Relaxed crystal structures

SrPrIr4 (F-43m), relaxed in r2SCAN:
{"group": "F-43m", "cell": {"a": 7.682}, "sites": [["Sr", "4a", 0, 0, 0], ["Pr", "4c", 0.25, 0.25, 0.25], ["Ir", "16e", 0.625, 0.625, 0.625]]}

SrPdHg4 (Cmcm), relaxed in r2SCAN:
{"group": "Cmcm", "cell": {"a": 4.658, "b": 16.97, "c": 7.482}, "sites": [["Sr", "4c", 0, 0.3687, 0.25], ["Pd", "4c", 0, 0.7258, 0.25], ["Hg", "4a", 0, 0, 0], ["Hg", "4c", 0, 0.5617, 0.25], ["Hg", "8f", 0, 0.1796, 0.0511]]}

Li4SrAl (P6/mmm), relaxed in r2SCAN:
{"group": "P6/mmm", "cell": {"a": 4.779, "c": 7.255}, "sites": [["Li", "4h", "1/3", "2/3", 0.3323], ["Sr", "1a", 0, 0, 0], ["Al", "1b", 0, 0, 0.5]]}

Li4SrAl (Cmcm), relaxed in r2SCAN:
{"group": "Cmcm", "cell": {"a": 5.035, "b": 17.632, "c": 6.797}, "sites": [["Sr", "4c", 0, 0.3559, 0.25], ["Al", "4c", 0, 0.7181, 0.25], ["Li", "4a", 0, 0, 0], ["Li", "4c", 0, 0.5626, 0.25], ["Li", "8f", 0, 0.1761, 0.0583]]}

CsSrHg4 (P6/mmm), relaxed in r2SCAN:
{"group": "P6/mmm", "cell": {"a": 5.137, "c": 9.145}, "sites": [["Cs", "1a", 0, 0, 0], ["Sr", "1b", 0, 0, 0.5], ["Hg", "4h", "1/3", "2/3", 0.3077]]}

CsHg2 (Imma), no spin, relaxed in r2SCAN:
{"group": "Imma", "cell": {"a": 5.642, "b": 8.743, "c": 9.31}, "sites": [["Cs", "4e", 0, 0.25, 0.5572], ["Hg", "8h", 0, 0.0716, 0.1685]]}

SrCoAl4 (Pmma), relaxed in revTPSS:
{"group": "Pmma", "cell": {"a": 7.753, "b": 3.972, "c": 7.179}, "sites": [["Sr", "2e", 0.25, 0, 0.396], ["Co", "2e", 0.25, 0, 0.8284], ["Al", "2a", 0, 0, 0], ["Al", "2f", 0.25, 0.5, 0.0472], ["Al", "4j", 0.0729, 0.5, 0.7219]]}

SrCdIn4 (Cmcm), relaxed in r2SCAN:
{"group": "Cmcm", "cell": {"a": 4.72, "b": 18.272, "c": 7.628}, "sites": [["Sr", "4c", 0, 0.3822, 0.25], ["Cd", "4c", 0, 0.7322, 0.25], ["In", "4a", 0, 0, 0], ["In", "4c", 0, 0.5671, 0.25], ["In", "8f", 0, 0.1704, 0.0534]]}
